Relaxed point defects in BaSrZrTiN4 (P4mm)

Each is one defect in a periodic cell, named by the atoms that it adds and removes. Nearby atoms may have rearranged, and its site needn't be the most stable one. Unless it was free, the lattice is the bulk crystal's, which may come from another functional.

N in place of one Sr atom (Ba8N33Sr7Ti8Zr8, charge +2, atomic moments summing to 0.7 μB), loosely relaxed in r2SCAN:
64
Lattice="-8.0411 -8.0411 0 8.0411 -8.0411 0 0 -8.0411 8.139" pbc="T T T"
Sr 2.006 -6.03 1.047
Sr -1.999 -14.074 1.098
Sr -2.012 -10.054 1.129
Sr 2 -10.065 1.085
Sr 6.027 -10.051 1.131
Sr -6.037 -10.037 1.09
Sr -2.037 -6.028 1.089
N -0.186 -16.275 1.315
N -0.186 -11.872 1.317
N 4.222 -11.882 1.324
N -3.816 -8.221 1.321
N -4.058 -12.094 1.368
N 0.055 -8.002 1.372
N 3.982 -8.011 1.369
N 0.057 -4.059 1.37
Zr 0.006 -16.08 3.311
Zr 0.006 -12.065 3.313
Zr 4.025 -12.064 3.319
Zr -4.017 -8.04 3.316
Zr -4.019 -12.056 3.367
Zr 0.005 -8.046 3.369
Zr 4.023 -8.047 3.368
Zr 0.005 -4.017 3.368
N -2.013 -16.08 4.149
N 2.009 -16.102 4.146
N -0.029 -14.073 4.146
N 4.048 -14.073 4.147
N -2.014 -12.065 4.149
N 2.01 -12.042 4.146
N 0.003 -18.088 4.151
N -4.076 -14.072 4.205
N 6.033 -12.065 4.154
N 0.003 -10.057 4.153
N 4.016 -10.056 4.158
N -4.024 -10.048 4.157
N -2.009 -8.039 4.154
N 0.054 -6.031 4.213
N -6.034 -12.104 4.259
N 2.007 -8 4.259
Ti -6.036 -14.073 4.639
Ti -2.014 -18.09 4.739
Ti 2.007 -14.072 4.716
Ti -2.015 -10.055 4.74
Ti 2.006 -18.068 4.772
Ti -2.001 -14.072 4.763
Ti 6.008 -14.073 4.767
Ti 2.005 -10.076 4.774
N 2.011 -14.072 6.534
N -2.012 -18.091 6.562
N 2.005 -18.092 6.591
N -2.029 -14.073 6.582
N 6.036 -14.071 6.585
N -2.012 -10.053 6.563
N 2.003 -10.052 6.593
Ba 0.002 -16.064 6.735
Ba 4.002 -16.069 6.735
Ba 0 -12.083 6.734
Ba 4.001 -12.075 6.735
Ba -0.094 -8.125 6.748
Ba -0.093 -20.017 6.75
Ba -3.943 -16.168 6.757
N -6.04 -14.072 6.778
Ba -3.941 -11.978 6.759
N -6.036 -14.077 7.943

N in place of one Sr atom (Ba8N33Sr7Ti8Zr8, charge -2, atomic moments summing to 0.6 μB), loosely relaxed in r2SCAN:
64
Lattice="-8.0411 -8.0411 0 8.0411 -8.0411 0 0 -8.0411 8.139" pbc="T T T"
Sr 6.046 -10.016 1.041
Sr -2.141 -13.893 1.078
Sr -5.853 -10.184 1.072
Sr -1.943 -9.982 1.068
Sr 2.029 -10.018 1.109
Sr -1.983 -5.997 1.116
Sr 2.006 -6.024 1.096
N 0.345 -16.697 1.242
N -0.606 -15.734 1.248
N -4.006 -12.05 1.325
N -0.141 -11.802 1.339
N 4.284 -11.824 1.316
N -3.771 -8.193 1.336
N 0.062 -7.993 1.311
N 3.968 -7.99 1.316
N 0.053 -4.083 1.312
Zr 0.047 -16.048 3.313
Zr -3.975 -12.019 3.343
Zr 0.032 -12.024 3.302
Zr 4.07 -12.018 3.284
Zr -3.982 -8.013 3.299
Zr 0.019 -8.024 3.325
Zr 4.067 -8.017 3.325
Zr 0.027 -3.978 3.32
N -3.966 -14.042 4.095
N 4.074 -14.034 4.12
N -6.003 -12.009 4.078
N 2.051 -12.006 4.115
N 2.04 -8.027 4.066
N 0.013 -6 4.07
N 0.029 -18.036 4.18
N -1.95 -16.053 4.163
N 2.038 -16.056 4.185
N 0.029 -14.047 4.174
N -1.972 -12.037 4.165
N 6.061 -12.02 4.155
N -3.996 -10.015 4.173
N 0.025 -10.029 4.176
N 4.063 -10.02 4.155
N -1.989 -8.019 4.169
Ti -6.005 -14.042 4.648
Ti 2.042 -14.036 4.721
Ti 6.056 -14.031 4.738
Ti 2.046 -10.021 4.74
Ti -1.974 -18.053 4.775
Ti 2.036 -18.057 4.766
Ti -1.976 -14.043 4.762
Ti -1.986 -10.02 4.773
N -6.014 -14.045 6.414
N -1.981 -18.058 6.59
N 2.043 -18.072 6.596
N -1.988 -14.038 6.594
N 2.051 -14.027 6.552
N 6.05 -14.006 6.558
Ba 4.057 -12.019 6.64
N -1.989 -10.024 6.589
N 2.08 -10.034 6.561
Ba 0.022 -16.054 6.691
Ba 4.065 -16.05 6.693
Ba 0.026 -12.006 6.692
Ba 0.096 -20.145 6.81
Ba -4.077 -15.978 6.808
Ba -4.07 -12.103 6.797
Ba 0.08 -7.948 6.77

N in place of one Zr atom (Ba8N33Sr8Ti8Zr7, charge +1), loosely relaxed in r2SCAN:
64
Lattice="-8.0411 -8.0411 0 8.0411 -8.0411 0 0 -8.0411 8.139" pbc="T T T"
Sr -2.167 -13.911 1.102
Sr 2.16 -13.909 1.095
Sr -5.872 -10.208 1.093
Sr 5.865 -10.206 1.103
Sr -1.969 -10.024 1.055
Sr 1.98 -10.016 1.069
Sr -1.954 -6.058 1.057
Sr 1.965 -6.066 1.07
N -0.007 -12.16 1.321
N -4.013 -12.058 1.298
N 4.032 -12.072 1.299
N -4.174 -8.036 1.324
N 0.026 -8.046 1.309
N 4.108 -8.036 1.316
N -0.007 -3.912 1.321
N -0.066 -16.078 1.437
N -0.049 -16.083 2.578
Zr -4.013 -12.061 3.335
Zr 0.005 -12.087 3.344
Zr 4.028 -12.06 3.335
Zr -4.046 -8.04 3.342
Zr 0.007 -8.04 3.31
Zr 4.04 -8.041 3.337
Zr 0.005 -3.995 3.344
N -4.026 -14.064 4.119
N 4.034 -14.069 4.131
N -6.02 -12.071 4.116
N 2.021 -12.051 4.116
N 6.03 -12.076 4.132
N -2.01 -12.046 4.133
N -4.007 -10.052 4.131
N 4.014 -10.058 4.119
N 0.005 -10.049 4.13
N -2.008 -8.04 4.111
N 0.006 -6.032 4.131
N 2.011 -8.04 4.157
N 0.007 -18.161 4.3
N -2.083 -16.081 4.267
N 0.007 -14.002 4.298
N 2.088 -16.082 4.376
Ti -6.029 -14.065 4.729
Ti 6.027 -14.07 4.73
Ti -2.014 -10.052 4.73
Ti 2.012 -10.056 4.728
Ti -1.974 -18.051 4.754
Ti 1.981 -18.076 4.775
Ti -1.973 -14.111 4.755
Ti 1.98 -14.086 4.775
Ba 0.015 -16.078 6.485
N -2.021 -18.1 6.592
N 2.039 -18.138 6.609
N -6.037 -14.074 6.568
N -2.024 -14.061 6.593
N 6.043 -14.089 6.567
N 2.042 -14.024 6.609
Ba -4.013 -12.067 6.636
Ba 4.03 -12.047 6.636
N -1.995 -10.033 6.568
N 2.001 -10.047 6.567
Ba 0.007 -8.038 6.609
Ba -0.009 -20.107 6.698
Ba -4.025 -16.085 6.693
Ba 4.027 -16.085 6.715
Ba -0.008 -12.06 6.697

N in place of one Zr atom (Ba8N33Sr8Ti8Zr7, charge -1), loosely relaxed in r2SCAN:
64
Lattice="-8.0411 -8.0411 0 8.0411 -8.0411 0 0 -8.0411 8.139" pbc="T T T"
Sr -2.154 -13.928 1.096
Sr 2.149 -13.926 1.093
Sr -5.89 -10.194 1.094
Sr 5.885 -10.193 1.097
Sr -1.988 -10.027 1.06
Sr 1.973 -10.014 1.054
Sr -1.984 -6.054 1.06
Sr 1.968 -6.068 1.055
N 0.011 -12.198 1.319
N -4.017 -12.061 1.285
N 4.026 -12.063 1.285
N -4.149 -8.039 1.315
N 0.019 -8.042 1.292
N 4.185 -8.038 1.324
N 0.01 -3.877 1.319
N -0.003 -16.072 1.45
N 0.002 -16.079 2.599
Zr -4.014 -12.061 3.327
Zr 4.026 -12.061 3.328
Zr 0.005 -8.04 3.304
Zr 0.004 -12.092 3.357
Zr -4.053 -8.041 3.356
Zr 4.054 -8.04 3.36
Zr 0.004 -3.989 3.358
N -4.034 -14.059 4.123
N 4.039 -14.058 4.119
N -6.017 -12.075 4.113
N 6.019 -12.078 4.116
N -2.022 -12.044 4.117
N 2.023 -12.047 4.114
N -4.001 -10.064 4.119
N 4.006 -10.063 4.123
N 0.002 -10.042 4.134
N -2.001 -8.04 4.13
N 2.003 -8.04 4.132
N 0.002 -6.038 4.135
N 0 -18.199 4.335
N -2.114 -16.082 4.338
N 2.118 -16.082 4.329
N 0 -13.968 4.328
Ti -6.027 -14.065 4.728
Ti 6.023 -14.067 4.728
Ti -2.017 -10.055 4.728
Ti 2.013 -10.056 4.729
Ti -1.969 -18.048 4.773
Ti 1.962 -18.048 4.769
Ti -1.969 -14.116 4.772
Ti 1.962 -14.116 4.769
Ba -0.004 -16.081 6.433
N -2.032 -18.114 6.621
N 2.033 -18.116 6.617
N -6.041 -14.079 6.57
N 6.042 -14.086 6.569
N -2.032 -14.048 6.62
N 2.033 -14.047 6.616
Ba -4.022 -12.057 6.624
Ba 4.018 -12.062 6.624
N -1.997 -10.035 6.569
N 1.998 -10.042 6.57
Ba -0.001 -8.039 6.596
Ba -0.008 -20.101 6.69
Ba -4.024 -16.082 6.691
Ba 4.012 -16.083 6.694
Ba -0.009 -12.063 6.69

N in place of one Zr atom (Ba8N33Sr8Ti8Zr7, charge -3, atomic moments summing to 1.2 μB), loosely relaxed in r2SCAN:
64
Lattice="-8.0411 -8.0411 0 8.0411 -8.0411 0 0 -8.0411 8.139" pbc="T T T"
N 0.002 -16.087 0.806
Sr -1.963 -14.13 1.143
Sr 1.96 -14.114 1.128
Sr -2.036 -10.058 1.111
Sr 1.998 -10.071 1.106
Sr -6.082 -10.004 1.129
Sr 6.065 -10.002 1.134
Sr -2.036 -6.024 1.103
Sr 1.997 -6.009 1.106
N -4.012 -12.05 1.301
N 4.035 -12.066 1.302
N 0.03 -8.04 1.276
N 0.006 -12.198 1.352
N -4.149 -8.04 1.352
N 4.187 -8.042 1.359
N 0.006 -3.878 1.357
N 0.072 -16.028 2.071
Zr -4.018 -12.063 3.325
Zr 4.024 -12.06 3.327
Zr 0.002 -8.042 3.27
Zr 0.004 -12.104 3.392
Zr -4.062 -8.041 3.394
Zr 4.069 -8.04 3.394
Zr 0.004 -3.978 3.395
N -4.035 -14.057 4.134
N 4.033 -14.055 4.127
N -6.016 -12.073 4.128
N -2.028 -12.052 4.126
N 6.014 -12.071 4.128
N 2.024 -12.05 4.125
N -4.01 -10.069 4.128
N -0.003 -10.054 4.089
N 4.008 -10.065 4.137
N -2.014 -8.041 4.091
N 2.008 -8.042 4.08
N -0.002 -6.031 4.089
N -0.002 -18.223 4.474
N -2.139 -16.082 4.473
N 2.149 -16.081 4.491
N -0.002 -13.934 4.487
Ti -6.017 -14.053 4.717
Ti 6.006 -14.053 4.718
Ti -2.037 -10.071 4.717
Ti 2.026 -10.071 4.716
Ti -1.967 -18.045 4.841
Ti 1.955 -18.041 4.841
Ti -1.967 -14.118 4.839
Ti 1.955 -14.121 4.843
Ba -0.01 -8.043 6.425
Ba -0.013 -16.081 6.49
N -6.033 -14.071 6.547
N 6.024 -14.066 6.547
N -2.019 -10.058 6.547
N 2.01 -10.053 6.545
Ba -0.006 -20.117 6.72
N -2.053 -18.136 6.692
N 2.049 -18.135 6.692
Ba -4.041 -16.082 6.718
Ba 4.027 -16.082 6.73
N -2.057 -14.027 6.689
N 2.053 -14.028 6.694
Ba -4.034 -12.059 6.688
Ba 4.009 -12.064 6.688
Ba -0.006 -12.048 6.726

N in place of one Zr atom (Ba8N33Sr8Ti8Zr7, charge -5), loosely relaxed in r2SCAN:
64
Lattice="-8.0411 -8.0411 0 8.0411 -8.0411 0 0 -8.0411 8.139" pbc="T T T"
N 0.011 -16.055 0.587
Sr -2.065 -10.104 1.129
Sr 2.024 -10.09 1.133
Sr -2.085 -5.988 1.124
Sr 2.045 -6.002 1.131
Sr -1.775 -14.289 1.192
Sr 1.796 -14.267 1.155
Sr -6.274 -9.805 1.172
Sr 6.296 -9.783 1.211
N 0.045 -8.038 1.243
N -3.982 -12.067 1.314
N 4.004 -12.092 1.313
N 0.002 -12.168 1.359
N -4.149 -8.045 1.354
N 4.162 -8.043 1.366
N 0.002 -3.886 1.359
N 0.03 -16.039 1.954
Zr 0.003 -8.043 3.231
Zr -4.012 -12.069 3.32
Zr 4.017 -12.062 3.318
Zr 0.006 -12.113 3.395
Zr -4.075 -8.043 3.389
Zr 4.071 -8.042 3.397
Zr 0.005 -3.969 3.39
N 0.001 -10.062 4.024
N -2.026 -8.043 4.015
N 2.015 -8.04 4.015
N 0.001 -6.023 4.018
N -4.025 -14.063 4.144
N 4.024 -14.058 4.121
N -6.015 -12.074 4.121
N -2.023 -12.059 4.136
N 2.022 -12.055 4.135
N 6.012 -12.07 4.123
N -4.013 -10.071 4.121
N 4.013 -10.065 4.143
N -0.001 -18.235 4.525
N -2.143 -16.088 4.519
N -0.001 -13.933 4.537
N 2.156 -16.088 4.552
Ti -6.013 -14.045 4.697
Ti 5.998 -14.047 4.689
Ti -2.041 -10.074 4.693
Ti 2.026 -10.076 4.699
Ti -1.971 -18.051 4.868
Ti 1.959 -18.045 4.868
Ti -1.966 -14.121 4.866
Ti 1.954 -14.126 4.869
Ba -0.012 -8.038 6.354
Ba -0.012 -16.089 6.517
N -6.022 -14.056 6.511
N 6.013 -14.063 6.499
N -2.025 -10.054 6.504
N 2.018 -10.06 6.514
Ba -0.016 -20.158 6.748
N 2.059 -18.153 6.72
N -2.062 -18.149 6.719
Ba -4.079 -16.082 6.742
N -2.059 -14.026 6.719
N 2.059 -14.022 6.722
Ba -4.021 -12.057 6.739
Ba 4.007 -12.069 6.742
Ba 4.06 -16.084 6.765
Ba -0.015 -12.002 6.76

N in place of one Zr atom (Ba8N33Sr8Ti8Zr7, charge -2, atomic moments summing to 0.6 μB), loosely relaxed in r2SCAN:
64
Lattice="-8.0411 -8.0411 0 8.0411 -8.0411 0 0 -8.0411 8.139" pbc="T T T"
N -0.029 -16.123 1.006
Sr -2.04 -14.037 1.141
Sr 2.111 -13.957 1.099
Sr 5.917 -10.158 1.094
Sr -6.001 -10.084 1.131
Sr -2.025 -10.054 1.091
Sr 1.988 -10.023 1.086
Sr -1.992 -6.039 1.087
Sr 1.985 -6.033 1.089
N 0.023 -12.198 1.342
N -4.02 -12.065 1.297
N 4.026 -12.067 1.299
N 4.179 -8.053 1.348
N -4.161 -8.019 1.34
N 0.015 -8.047 1.3
N -0.006 -3.888 1.347
N 0.045 -16.089 2.194
Zr -4.018 -12.061 3.326
Zr 4.026 -12.058 3.339
Zr 0.001 -8.04 3.3
Zr 0.005 -12.095 3.382
Zr -4.06 -8.037 3.38
Zr 4.059 -8.043 3.383
Zr 0 -3.986 3.385
N -4.039 -14.058 4.133
N 4.04 -14.054 4.132
N -6.019 -12.076 4.129
N 6.016 -12.075 4.133
N -2.026 -12.043 4.123
N 2.025 -12.045 4.125
N -4.004 -10.064 4.128
N 4.007 -10.063 4.14
N -0.002 -10.046 4.124
N -2.009 -8.041 4.124
N 2.003 -8.039 4.119
N 0.001 -6.035 4.127
N 0 -18.212 4.418
N -2.127 -16.078 4.413
N 2.137 -16.076 4.427
N 0.001 -13.94 4.43
Ti -6.021 -14.058 4.73
Ti 6.014 -14.058 4.734
Ti -2.029 -10.063 4.728
Ti 2.021 -10.063 4.731
Ti -1.964 -18.041 4.813
Ti 1.954 -18.039 4.813
Ti -1.962 -14.118 4.813
Ti 1.956 -14.116 4.816
Ba -0.005 -16.076 6.486
Ba -0.006 -8.039 6.51
N -6.033 -14.074 6.572
N 6.028 -14.074 6.568
Ba -4.026 -12.055 6.643
N 2.006 -10.051 6.565
N -2.01 -10.048 6.568
Ba -0.013 -20.112 6.718
N -2.037 -18.12 6.664
N 2.039 -18.125 6.662
Ba -4.033 -16.088 6.718
Ba 4.019 -16.077 6.722
N -2.047 -14.038 6.663
N 2.047 -14.032 6.666
Ba -0.004 -12.055 6.719
Ba 4.018 -12.056 6.677

N in place of one Zr atom (Ba8N33Sr8Ti8Zr7, charge -4, atomic moments summing to 0.6 μB), loosely relaxed in r2SCAN:
64
Lattice="-8.0411 -8.0411 0 8.0411 -8.0411 0 0 -8.0411 8.139" pbc="T T T"
N 0.026 -16.069 0.682
Sr 1.864 -14.224 1.146
Sr -2.047 -10.078 1.115
Sr 2.02 -10.083 1.119
Sr -6.142 -9.927 1.137
Sr -2.073 -6.001 1.118
Sr 2.023 -6.017 1.117
Sr -1.887 -14.191 1.155
Sr 6.239 -9.836 1.201
N 4.001 -12.102 1.311
N -4.006 -12.046 1.304
N 0.037 -8.042 1.263
N -0.013 -12.197 1.358
N -4.142 -8.054 1.353
N 4.182 -8.026 1.36
N 0.013 -3.869 1.358
N 0.05 -16.05 1.998
Zr -4.017 -12.061 3.323
Zr 4.019 -12.066 3.322
Zr 0.001 -8.042 3.253
Zr 0.002 -12.113 3.394
Zr -4.066 -8.041 3.393
Zr 4.065 -8.039 3.394
Zr 0.003 -3.969 3.391
N -2.025 -8.039 4.047
N 2.013 -8.042 4.038
N -4.028 -14.058 4.132
N 4.023 -14.059 4.136
N -6.019 -12.073 4.116
N -2.028 -12.053 4.127
N 2.021 -12.051 4.132
N 6.011 -12.075 4.132
N -4.017 -10.067 4.124
N 0 -10.057 4.064
N 4.008 -10.066 4.134
N -0.007 -6.027 4.062
N -0.005 -18.228 4.496
N -2.149 -16.085 4.503
N 2.155 -16.086 4.537
N -0.005 -13.94 4.502
Ti -6.015 -14.046 4.702
Ti 6.002 -14.05 4.71
Ti -2.036 -10.071 4.706
Ti 2.027 -10.078 4.709
Ti -1.973 -18.048 4.853
Ti 1.957 -18.041 4.854
Ti -1.971 -14.119 4.854
Ti 1.953 -14.128 4.859
Ba -0.002 -8.04 6.385
Ba -0.015 -16.085 6.509
N -6.023 -14.055 6.52
N 6.022 -14.068 6.534
N -2.021 -10.051 6.523
N 2.016 -10.057 6.534
Ba -0.004 -20.134 6.739
N -2.062 -18.143 6.702
N 2.053 -18.147 6.706
Ba -4.06 -16.077 6.726
Ba 4.039 -16.093 6.747
N -2.059 -14.025 6.705
N 2.05 -14.021 6.71
Ba -4.024 -12.054 6.725
Ba 4.009 -12.071 6.705
Ba -0.018 -12.026 6.746

N in place of one Ti atom (Ba8N33Sr8Ti7Zr8, charge +1), loosely relaxed in r2SCAN:
64
Lattice="-8.0411 -8.0411 0 8.0411 -8.0411 0 0 -8.0411 8.139" pbc="T T T"
Sr -2.077 -14.047 1.046
Sr -6.023 -10.12 1.051
Sr -2.083 -10.121 1.128
Sr 6.022 -10.054 1.065
Sr 2.018 -14.067 1.196
Sr 2.028 -10.083 1.157
Sr 1.948 -6.091 1.167
Sr -2.048 -6.016 1.155
N 0.049 -16.058 1.312
N -4.072 -12.123 1.342
N -0.047 -12.092 1.343
N 4.151 -11.946 1.255
N -4.037 -8.076 1.339
N 0.029 -8.027 1.316
N 4.006 -7.985 1.315
N 0.076 -4.046 1.309
Zr -0.02 -16.106 3.295
Zr 0.071 -12.044 3.337
Zr 4.085 -12.004 3.259
Zr -0.009 -8.056 3.322
Zr -3.999 -7.973 3.335
Zr 4.036 -8.014 3.33
Zr 0.032 -4.008 3.325
Zr -4.031 -12.073 3.361
N 4.315 -14.008 3.805
N 2.076 -11.755 3.778
N 0.108 -18.039 4.093
N -1.955 -15.972 4.086
N -1.993 -12.133 4.139
N -4.09 -10.032 4.145
N -2.016 -8.087 4.147
N 2.01 -8.028 4.094
N 0.016 -6.031 4.091
N -6.031 -12.07 4.239
N 6.116 -11.969 4.198
N -0.042 -10.058 4.167
N 4.119 -9.967 4.204
N -4.03 -14.07 4.252
N 1.967 -15.759 4.361
N 0.335 -14.116 4.352
Ti 6.064 -14.059 4.694
Ti -2.017 -10.056 4.747
Ti 2.02 -10.021 4.696
Ti 2.008 -18.161 4.823
Ti -2.013 -18.098 4.765
Ti -6.047 -14.087 4.797
Ti -2.085 -14.075 4.824
N 1.458 -14.626 5.016
N 1.857 -14.219 6.15
N 5.957 -14.082 6.54
N 2.01 -10.134 6.544
N -2.04 -18.123 6.6
N 1.979 -18.121 6.628
N -6.068 -14.102 6.612
N -2.036 -14.103 6.63
Ba 3.957 -12.128 6.582
N -2.02 -10.055 6.567
Ba -4.083 -16.117 6.747
Ba 4.03 -16.103 6.682
Ba -4.045 -12.083 6.735
Ba -0.032 -12.048 6.68
Ba -0.009 -8.046 6.71
Ba -0.035 -20.157 6.752
Ba -0.119 -16.2 6.796

N in place of one Ti atom (Ba8N33Sr8Ti7Zr8, charge -1), loosely relaxed in r2SCAN:
64
Lattice="-8.0411 -8.0411 0 8.0411 -8.0411 0 0 -8.0411 8.139" pbc="T T T"
Sr -2.014 -14.079 1.091
Sr -2.02 -10.068 1.109
Sr 2.004 -10.067 1.111
Sr -6.038 -10.049 1.1
Sr 6.026 -10.046 1.102
Sr -2.037 -6.037 1.123
N -0.038 -16.105 1.287
Sr 2.014 -14.078 1.321
N -4.032 -12.085 1.315
N -0.045 -12.049 1.282
N 4.073 -11.987 1.266
N -3.973 -8.127 1.266
N 0.006 -8.045 1.316
N 4.011 -8.031 1.316
Sr 2.003 -6.037 1.346
N 0.009 -4.032 1.314
Zr 0.005 -16.08 3.31
Zr -4.002 -12.054 3.344
Zr 0.004 -12.075 3.305
Zr 4.029 -12.053 3.287
Zr -4.015 -8.061 3.287
Zr -0.02 -8.072 3.342
Zr 4.04 -8.06 3.343
Zr -0.019 -4.002 3.34
N 4.266 -14.077 3.781
N 2.017 -16.297 3.889
N 2.017 -11.852 3.871
N -0.191 -14.076 3.955
N -4.043 -14.078 4.109
N -6.039 -12.078 4.095
N 2.002 -8.037 4.095
N 0 -6.037 4.092
N -0.029 -18.104 4.189
N -2.027 -16.109 4.189
N -2.028 -12.048 4.19
N 6.043 -12.028 4.198
N -3.995 -10.081 4.206
N -0.032 -10.053 4.19
N 4.05 -10.033 4.207
N -2 -8.087 4.196
Ti 2.003 -18.093 4.721
Ti -6.038 -14.077 4.735
Ti -2.006 -14.078 4.732
Ti 6.024 -14.077 4.695
Ti 2.003 -10.061 4.713
Ti -2.016 -18.096 4.772
Ti -2.017 -10.06 4.768
N 1.99 -14.079 5.469
N -2.013 -18.102 6.628
N 1.997 -18.024 6.578
N -6.045 -14.078 6.557
N -1.957 -14.078 6.588
N 1.991 -14.08 6.615
N 5.926 -14.078 6.552
N -2.014 -10.054 6.624
N 1.997 -10.134 6.571
Ba 0.004 -20.133 6.705
Ba -0.101 -16.176 6.688
Ba 4.1 -16.179 6.678
Ba -4.053 -16.074 6.701
Ba -4.052 -12.083 6.701
Ba -0.1 -11.979 6.688
Ba 4.098 -11.977 6.675
Ba 0.003 -8.025 6.707

N in place of one Ti atom (Ba8N33Sr8Ti7Zr8, charge -3, atomic moments summing to 1.2 μB), loosely relaxed in r2SCAN:
64
Lattice="-8.0411 -8.0411 0 8.0411 -8.0411 0 0 -8.0411 8.139" pbc="T T T"
Sr -2.017 -10.057 1.038
Sr 6.022 -10.059 1.039
Sr -1.973 -14.078 1.107
Sr 2.006 -10.084 1.105
Sr -6.036 -10.032 1.107
Sr -2.036 -6.038 1.108
N -0.107 -16.195 1.224
N -0.104 -11.961 1.225
N 4.108 -11.979 1.229
N -3.931 -8.137 1.228
N -3.967 -12.013 1.339
N -0.062 -8.106 1.338
N 4.075 -8.1 1.34
N -0.061 -3.966 1.337
Sr 2.013 -6.039 1.48
Sr 2.026 -14.077 1.588
Zr -0.038 -16.125 3.241
Zr -0.038 -12.03 3.242
Zr 4.054 -12.031 3.248
Zr -3.986 -8.084 3.247
Zr -3.978 -12.024 3.344
Zr -0.043 -8.09 3.343
Zr 4.064 -8.091 3.345
Zr -0.043 -3.983 3.341
N 2.004 -16.371 3.622
N -0.301 -14.078 3.605
N 4.296 -14.078 3.628
N 2.004 -11.784 3.624
N -4.023 -14.078 4.066
N -6.034 -12.066 4.059
N 2.008 -8.048 4.058
N -0.002 -6.036 4.06
N -0.035 -18.112 4.235
N -2.028 -16.122 4.238
N -2.029 -12.033 4.237
N 6.041 -12.036 4.226
N -3.991 -10.071 4.231
N -0.036 -10.043 4.235
N 4.05 -10.044 4.231
N -2.001 -8.078 4.227
Ti 2.003 -18.1 4.673
Ti -6.034 -14.078 4.705
Ti -2.017 -14.078 4.673
Ti 6.029 -14.078 4.668
Ti 2.002 -10.056 4.673
Ti -2.017 -18.099 4.813
Ti -2.017 -10.057 4.814
N 2.002 -14.071 6.033
N 2.006 -18.034 6.532
N -6.04 -14.078 6.505
N -1.949 -14.078 6.533
N 5.958 -14.078 6.526
N 2.006 -10.122 6.532
N -2.015 -18.1 6.646
N -2.015 -10.055 6.647
Ba 0.001 -20.122 6.688
Ba -4.038 -16.08 6.688
Ba 0.015 -16.069 6.692
Ba 3.988 -16.062 6.685
Ba -4.038 -12.075 6.689
Ba 0.015 -12.087 6.69
Ba 3.989 -12.094 6.685
Ba 0.002 -8.034 6.686
N 1.999 -14.082 7.292

N in place of one Ti atom (Ba8N33Sr8Ti7Zr8, charge -5), loosely relaxed in r2SCAN:
64
Lattice="-8.0411 -8.0411 0 8.0411 -8.0411 0 0 -8.0411 8.139" pbc="T T T"
Sr -2.022 -10.052 1.001
Sr 6.026 -10.062 0.995
Sr -1.975 -14.079 1.086
Sr -6.03 -10.051 1.095
Sr 2.008 -10.066 1.103
Sr -1.998 -6.034 1.111
N -0.132 -16.227 1.215
N 4.126 -11.957 1.214
N -0.14 -11.925 1.209
N -3.919 -8.151 1.214
N -3.955 -11.998 1.374
N -0.097 -8.134 1.368
N 4.088 -8.119 1.37
N -0.091 -3.94 1.376
Sr 2.05 -6.037 1.47
Sr 2.03 -14.074 1.656
Zr -0.042 -16.131 3.234
Zr -0.039 -12.025 3.227
Zr 4.064 -12.025 3.235
Zr -3.976 -8.091 3.236
Zr -3.97 -12.022 3.362
Zr -0.042 -8.094 3.354
Zr 4.067 -8.092 3.36
Zr -0.043 -3.98 3.362
N 2.008 -16.394 3.532
N -0.34 -14.078 3.478
N 2.009 -11.762 3.533
N 4.313 -14.078 3.563
N -4.02 -14.077 4.1
N -6.03 -12.063 4.091
N 2.009 -8.051 4.091
N -0.004 -6.038 4.088
N -0.032 -18.111 4.244
N -2.026 -16.121 4.24
N -2.022 -12.038 4.24
N 6.041 -12.037 4.228
N -3.991 -10.069 4.223
N -0.031 -10.044 4.243
N 4.052 -10.047 4.222
N -1.997 -8.079 4.225
Ti 2.004 -18.103 4.672
Ti -6.032 -14.078 4.733
Ti -2.02 -14.081 4.674
Ti 6.037 -14.079 4.665
Ti 2.005 -10.052 4.67
Ti -2.015 -18.098 4.834
Ti -2.016 -10.059 4.828
N 1.962 -14.08 6.054
N 2.017 -18.06 6.527
N -6.043 -14.077 6.53
N -1.973 -14.079 6.53
N 5.993 -14.077 6.521
N 2.017 -10.096 6.525
N -2.019 -18.101 6.65
N -2.018 -10.056 6.644
Ba -0.016 -20.102 6.682
Ba -4.019 -16.098 6.683
Ba 0.13 -15.95 6.7
Ba 3.85 -15.921 6.672
Ba 0.131 -12.205 6.706
Ba 3.845 -12.233 6.678
Ba -4.014 -12.06 6.688
Ba -0.014 -8.054 6.686
N 1.985 -14.077 7.408

N in place of one Ti atom (Ba8N33Sr8Ti7Zr8, charge -2, atomic moments summing to 0.6 μB), relaxed in r2SCAN:
64
Lattice="-8.0411 -8.0411 0 8.0411 -8.0411 0 0 -8.0411 8.139" pbc="T T T"
Sr 6.023 -10.056 1.049
Sr -1.985 -14.089 1.109
Sr -2.016 -10.059 1.07
Sr 2.011 -10.075 1.095
Sr -6.046 -10.04 1.098
Sr -2.036 -6.031 1.108
N -0.083 -16.182 1.24
N -0.075 -11.971 1.242
N 4.088 -11.983 1.242
N -3.943 -8.132 1.241
N -4.008 -12.052 1.317
N -0.016 -8.066 1.312
N 4.057 -8.08 1.332
N -0.036 -3.984 1.327
Sr 2.023 -14.076 1.517
Sr 2.01 -6.04 1.485
Zr -0.026 -16.115 3.26
Zr -3.988 -12.032 3.339
Zr -0.022 -12.043 3.261
Zr 4.044 -12.042 3.263
Zr -3.998 -8.072 3.26
Zr -0.031 -8.085 3.334
Zr 4.057 -8.087 3.346
Zr -0.036 -3.985 3.34
N 2.005 -16.333 3.725
N -0.287 -14.08 3.67
N 4.289 -14.078 3.681
N 2.008 -11.829 3.741
N -4.03 -14.077 4.068
N -6.034 -12.071 4.064
N 2.006 -8.042 4.062
N 0.004 -6.037 4.056
N -0.034 -18.111 4.231
N -2.029 -16.125 4.229
N -2.03 -12.032 4.21
N 6.041 -12.033 4.214
N -3.994 -10.072 4.213
N -0.032 -10.043 4.215
N 4.047 -10.045 4.226
N -1.997 -8.082 4.203
Ti 2.003 -18.089 4.687
Ti -6.036 -14.077 4.712
Ti -2.015 -14.077 4.675
Ti 6.028 -14.079 4.668
Ti 2.002 -10.067 4.688
Ti -2.018 -18.1 4.792
Ti -2.018 -10.057 4.79
N 1.995 -14.074 5.963
N 2.007 -18.015 6.546
N -6.043 -14.078 6.517
N -1.941 -14.076 6.537
N 5.952 -14.077 6.528
N 2.006 -10.137 6.547
N -2.018 -18.103 6.64
N -2.019 -10.054 6.63
Ba 0.011 -20.129 6.695
Ba -0.084 -16.153 6.675
Ba -4.049 -16.071 6.695
Ba 4.042 -16.1 6.667
Ba -4.044 -12.077 6.692
Ba -0.04 -12.045 6.672
Ba 4.085 -12.009 6.678
Ba 0.002 -8.034 6.693
N 1.995 -14.079 7.153
